Relaxed structures: CaIr2O6

Films of CaIr2O6 with (11-20) faces were cut to different thicknesses. Each has the bulk's composition, and bare surfaces. Indices refer to the conventional cell of the ordered crystal (P-31m). The in-plane lattice was held at the bulk's, and all atoms relaxed.

CaIr2O6 (P-31m), spin-polarized, relaxed in r2SCAN:
{"group": "P-31m", "cell": {"a": 5.232, "c": 4.884}, "sites": [["Ca", "1a", 0, 0, 0], ["Ir", "2d", "1/3", "2/3", 0.5], ["O", "6k", 0, 0.3642, 0.2883]]}

The (11-20) surface of CaIr2O6 (P-31m), 5.2 Å film, spin-polarized, relaxed in r2SCAN:
18
Lattice="4.8846 0 0 0 9.0618 0 0 0 17.5632" pbc="T T F"
O 1.442 0 6.548
O 1.187 2.801 6.617
O 1.187 6.261 6.617
Ir 2.142 1.521 7.449
Ir 2.142 7.54 7.449
Ca 0.125 4.531 7.752
O 3.298 0 8.036
O 3.373 2.856 8.288
O 3.373 6.206 8.288
O 1.512 1.675 9.275
O 1.512 7.386 9.275
O 1.587 4.531 9.527
Ca 4.759 0 9.811
Ir 2.743 3.01 10.115
Ir 2.743 6.052 10.115
O 3.697 1.73 10.946
O 3.697 7.332 10.946
O 3.442 4.531 11.015

The (11-20) surface of CaIr2O6 (P-31m), 5.2 Å film, spin-polarized, relaxed in PBEsol (doubtful):
18
Lattice="4.8002 0 0 0 9.0729 0 0 0 17.5632" pbc="T T F"
O 1.402 0 6.618
O 1.113 2.788 6.603
O 1.113 6.284 6.603
Ir 2.107 1.544 7.455
Ir 2.107 7.529 7.455
Ca 0.142 4.536 7.688
O 3.161 0 8.079
O 3.341 2.835 8.277
O 3.341 6.238 8.277
O 1.46 1.702 9.287
O 1.46 7.371 9.287
O 1.639 4.536 9.484
Ca 4.658 0 9.876
Ir 2.693 2.993 10.109
Ir 2.693 6.08 10.109
O 3.399 4.536 10.945
O 3.687 1.748 10.96
O 3.687 7.325 10.96

The (11-20) surface of CaIr2O6 (P-31m), 7.9 Å film, spin-polarized, relaxed in r2SCAN:
27
Lattice="4.8846 0 0 0 9.0618 0 0 0 20.1823" pbc="T T F"
O 1.538 0 6.5
O 1.276 2.779 6.574
O 1.276 6.283 6.574
Ir 2.216 1.519 7.445
Ir 2.216 7.543 7.445
Ca 4.876 4.531 7.612
O 3.376 0 8.036
O 3.402 2.837 8.363
O 3.402 6.225 8.363
O 1.414 1.603 9.165
O 1.414 7.459 9.165
O 1.405 4.531 9.4
Ca 0 0 10.091
Ir 2.442 3.022 10.091
Ir 2.442 6.04 10.091
O 3.48 4.531 10.782
O 3.471 1.603 11.018
O 3.471 7.459 11.018
O 1.483 2.837 11.819
O 1.483 6.225 11.819
O 1.508 0 12.146
Ca 0.009 4.531 12.57
Ir 2.669 1.519 12.738
Ir 2.669 7.543 12.738
O 3.609 2.779 13.609
O 3.609 6.283 13.609
O 3.346 0 13.683

The (11-20) surface of CaIr2O6 (P-31m), 7.9 Å film, spin-polarized, relaxed in PBEsol (doubtful):
27
Lattice="4.8002 0 0 0 9.0729 0 0 0 20.1823" pbc="T T F"
O 1.445 0 6.53
O 1.111 2.75 6.54
O 1.111 6.323 6.54
Ir 2.108 1.543 7.421
Ir 2.108 7.53 7.421
Ca 0.002 4.536 7.656
O 3.134 0 8.105
O 3.285 2.829 8.316
O 3.285 6.244 8.316
O 1.306 1.694 9.183
O 1.306 7.379 9.183
O 1.347 4.536 9.475
Ca 0 0 10.091
Ir 2.4 2.995 10.091
Ir 2.4 6.077 10.091
O 3.453 4.536 10.708
O 3.494 1.694 10.999
O 3.494 7.379 10.999
O 1.515 2.829 11.866
O 1.515 6.244 11.866
O 1.666 0 12.077
Ca 4.798 4.536 12.526
Ir 2.692 1.543 12.762
Ir 2.692 7.53 12.762
O 3.689 2.75 13.642
O 3.689 6.323 13.642
O 3.355 0 13.652

The (11-20) surface of CaIr2O6 (P-31m), 10.5 Å film, spin-polarized, relaxed in r2SCAN:
36
Lattice="4.8846 0 0 0 9.0618 0 0 0 22.8014" pbc="T T F"
O 1.502 0 6.547
O 1.217 2.776 6.576
O 1.217 6.286 6.576
Ir 2.182 1.541 7.448
Ir 2.182 7.521 7.448
Ca 4.861 4.531 7.652
O 3.205 0 8.137
O 3.394 2.809 8.35
O 3.394 6.253 8.35
O 1.335 1.701 9.174
O 1.335 7.361 9.174
O 1.459 4.531 9.369
Ca 4.812 0 10.064
Ir 2.459 3.019 10.101
Ir 2.459 6.043 10.101
O 3.542 4.531 10.777
O 3.448 1.617 11.015
O 3.448 7.445 11.015
O 1.437 2.914 11.787
O 1.437 6.148 11.787
O 1.343 0 12.025
Ir 2.425 1.512 12.701
Ca 0.073 4.531 12.738
Ir 2.425 7.55 12.701
O 3.426 0 13.432
O 3.55 2.83 13.627
O 3.55 6.232 13.627
O 1.49 1.722 14.451
O 1.49 7.34 14.451
O 1.68 4.531 14.664
Ca 0.024 0 15.149
Ir 2.703 2.99 15.353
Ir 2.703 6.072 15.353
O 3.668 1.755 16.225
O 3.668 7.306 16.225
O 3.383 4.531 16.255

The (11-20) surface of CaIr2O6 (P-31m), 10.5 Å film, spin-polarized, relaxed in PBEsol (doubtful):
36
Lattice="4.8002 0 0 0 9.0729 0 0 0 22.8014" pbc="T T F"
O 1.483 0 6.541
O 1.179 2.767 6.542
O 1.179 6.306 6.542
Ir 2.142 1.543 7.443
Ir 2.142 7.53 7.443
Ca 0.011 4.536 7.602
O 3.147 0 8.132
O 3.32 2.835 8.355
O 3.32 6.238 8.355
O 1.301 1.705 9.17
O 1.301 7.368 9.17
O 1.367 4.536 9.405
Ca 4.724 0 10.078
Ir 2.4 3.025 10.095
Ir 2.4 6.048 10.095
O 3.466 4.536 10.762
O 3.4 1.638 11.02
O 3.4 7.435 11.02
O 1.4 2.899 11.782
O 1.4 6.174 11.782
O 1.334 0 12.04
Ir 2.4 1.511 12.707
Ca 0.077 4.536 12.724
Ir 2.4 7.562 12.707
O 3.434 0 13.397
O 3.499 2.832 13.631
O 3.499 6.241 13.631
O 1.48 1.701 14.447
O 1.48 7.372 14.447
O 1.653 4.536 14.67
Ca 4.789 0 15.2
Ir 2.658 2.994 15.359
Ir 2.658 6.079 15.359
O 3.621 1.769 16.259
O 3.317 4.536 16.261
O 3.621 7.304 16.259
